Relaxed structures: I4/mcm Mo2B(101) on Fm-3m HfN(100)

3 cells of Mo2B(101) on 6 of HfN(100), with [1-1-1] along [001]; the film is strained by +4.3% and −3.2% in the plane and −0.4% along its normal. The learned potential PET-MAD placed the film on the substrate, for up to three pairs of terminations. DFT then relaxed up to 6 Å on each side of the interface, with the rest of the substrate held and the rest of the film rigid, and the same atoms of each slab alone.

The interface (21 B, 36 Hf, 42 Mo and 36 N atoms), relaxed in r2SCAN+rVV10:
135
Lattice="3.192 3.192 0 -9.5759 9.5759 0 0 0 38.4" pbc="T T F"
N -3.185 3.192 6.927
N 0.007 3.192 6.927
N -6.377 6.384 6.927
N -3.185 6.384 6.927
N -9.569 9.576 6.927
N -6.377 9.576 6.927
Hf -1.591 1.596 7.128
Hf -4.783 4.788 7.128
Hf -1.591 4.788 7.128
Hf -7.975 7.98 7.128
Hf -4.783 7.98 7.128
Hf -7.975 11.172 7.128
N -1.592 1.595 9.266
Hf -3.19 3.191 9.288
Hf 0.002 3.191 9.288
N -4.784 4.787 9.266
N -1.592 4.787 9.266
Hf -6.382 6.383 9.288
Hf -3.19 6.383 9.288
N -7.976 7.979 9.266
N -4.784 7.979 9.266
Hf -9.574 9.575 9.288
Hf -6.382 9.575 9.288
N -7.976 11.171 9.266
N 0 0 11.539
Hf -1.596 1.596 11.539
Hf 1.596 1.596 11.539
N -3.192 3.192 11.539
N 0 3.192 11.539
Hf -4.788 4.788 11.539
Hf -1.596 4.788 11.539
N -6.384 6.384 11.539
N -3.192 6.384 11.539
Hf -7.98 7.98 11.539
Hf -4.788 7.98 11.539
N -6.384 9.576 11.539
N -4.787 4.788 13.735
N 1.591 1.597 13.804
Hf -0.004 3.173 13.819
N -1.605 4.769 13.779
N 1.588 4.778 13.794
Hf -6.379 6.406 13.802
Hf -3.192 6.385 13.796
Hf -0.011 6.366 13.796
N -7.97 7.994 13.803
N -4.786 7.998 13.77
Hf -6.383 9.599 13.812
Hf -6.383 12.764 13.813
Hf -1.639 4.747 16.047
Hf -4.781 4.796 15.992
Hf -4.736 8.041 16.043
N 3.183 3.187 16.128
Hf 1.542 4.737 16.072
N -0.037 6.341 16.098
N -6.342 6.44 16.073
N -3.194 6.394 16.095
Hf -7.961 8.025 16.088
Hf -7.979 11.163 16.11
N -0.058 3.144 16.156
N -6.342 9.615 16.165
N -1.59 7.968 18.118
N -1.719 4.692 18.239
N -4.62 8.138 18.247
N -7.965 11.164 18.246
N 1.461 4.678 18.32
Hf -6.19 6.522 18.342
N -7.924 8.074 18.303
Hf -0.155 6.291 18.423
Hf -3.158 6.402 18.386
Hf -0.022 0.022 18.46
Hf -0.166 3.1 18.493
Hf -6.252 9.593 18.615
Mo -7.842 11.193 20.377
Mo -2.099 4.306 20.463
Mo -3.928 8.635 20.521
Mo -8.012 8.214 20.622
Mo 1.037 4.405 20.661
B -5.918 7.515 20.694
B -0.015 0.297 20.868
B -0.546 5.944 20.85
Mo -4.02 6.237 21.145
Mo -0.367 2.298 22.135
Mo -5.998 9.491 22.067
Mo -1.643 7.399 22.162
B -8.337 10.043 22.243
B -2.764 2.861 22.307
B -4.032 8.026 22.61
Mo -1.533 4.779 22.828
Mo -6.128 6.772 22.8
Mo -7.061 12.088 22.757
Mo 0.832 4.244 23.91
Mo -7.829 8.459 23.917
Mo -3.546 6.289 23.952
B -1.104 2.998 24.391
B -2.282 8.254 24.365
B -6.535 10.4 24.356
Mo 0.602 1.376 24.478
Mo -0.39 6.735 24.488
Mo -4.805 8.827 24.534
Mo 2.601 2.629 25.791
Mo -1.655 4.757 25.791
Mo -5.911 6.885 25.791
B 0.121 3.168 25.894
B -4.135 5.296 25.894
B -5.199 10.616 25.894
Mo -1.786 1.906 26.37
Mo -2.85 7.226 26.37
Mo -7.106 9.354 26.37
Mo 0.723 1.492 27.5
Mo -3.533 3.62 27.5
Mo -4.597 8.94 27.5
B 2.003 3.41 27.994
B -2.253 5.538 27.994
B -6.509 7.666 27.994
Mo -0.484 3.944 28.094
Mo -4.74 6.072 28.094
Mo -5.804 11.392 28.094
B 0.078 0.42 29.438
Mo -1.667 2.021 29.357
B -0.986 5.74 29.438
Mo -2.731 7.341 29.357
B -5.242 7.868 29.438
Mo -6.987 9.469 29.357
Mo 1.336 2.365 30.009
Mo -2.92 4.493 30.009
Mo -3.984 9.813 30.009
Mo -0.394 4.131 31.056
Mo -4.65 6.259 31.056
Mo -5.714 11.579 31.056
Mo -0.474 1.339 31.524
B -2.267 2.791 31.513
Mo -1.538 6.659 31.524
B -3.331 8.111 31.513
Mo -5.793 8.787 31.524
B -7.587 10.239 31.513

The strained slab of I4/mcm Mo2B(101) alone (21 B and 42 Mo atoms), relaxed in r2SCAN+rVV10:
63
Lattice="3.192 3.192 0 -9.5759 9.5759 0 0 0 24" pbc="T T F"
Mo -2.348 3.797 6.502
Mo -3.412 9.117 6.502
Mo -7.668 11.245 6.502
B 0.032 0.364 6.796
B -1.032 5.684 6.796
B -5.288 7.812 6.796
Mo 0.699 4.123 6.981
Mo -3.557 6.251 6.981
Mo -7.813 8.379 6.981
Mo -0.489 2.184 8.118
Mo -1.553 7.504 8.118
Mo -5.809 9.632 8.118
B 0.162 5.885 8.318
B -4.094 8.013 8.318
B -8.35 10.141 8.318
Mo -1.722 4.64 8.749
Mo -5.978 6.768 8.749
Mo -7.042 12.088 8.749
Mo 0.742 4.214 9.901
Mo -3.514 6.342 9.901
Mo -7.77 8.47 9.901
B -1.157 2.966 10.361
B -2.221 8.286 10.361
B -6.476 10.414 10.361
Mo 0.6 1.385 10.479
Mo -0.464 6.704 10.479
Mo -4.72 8.832 10.479
Mo 2.605 2.63 11.762
Mo -1.651 4.758 11.762
Mo -5.907 6.886 11.762
B 0.124 3.169 11.866
B -4.132 5.297 11.866
B -5.196 10.617 11.866
Mo -1.783 1.908 12.341
Mo -2.847 7.228 12.341
Mo -7.103 9.356 12.341
Mo 0.727 1.493 13.472
Mo -3.529 3.621 13.472
Mo -4.593 8.941 13.472
B 2.007 3.411 13.965
B -2.249 5.539 13.965
B -6.505 7.667 13.965
Mo -0.48 3.945 14.065
Mo -4.736 6.073 14.065
Mo -5.8 11.393 14.065
Mo -1.663 2.022 15.328
Mo -2.727 7.342 15.328
Mo -6.983 9.47 15.328
B 0.081 0.421 15.41
B -0.983 5.741 15.41
B -5.239 7.869 15.41
Mo 1.339 2.367 15.98
Mo -2.917 4.495 15.98
Mo -3.981 9.814 15.98
Mo -0.391 4.133 17.028
Mo -4.647 6.261 17.028
Mo -5.71 11.581 17.028
Mo -0.47 1.341 17.495
B -2.264 2.792 17.484
Mo -1.534 6.66 17.495
B -3.328 8.112 17.484
Mo -5.79 8.789 17.495
B -7.584 10.24 17.484
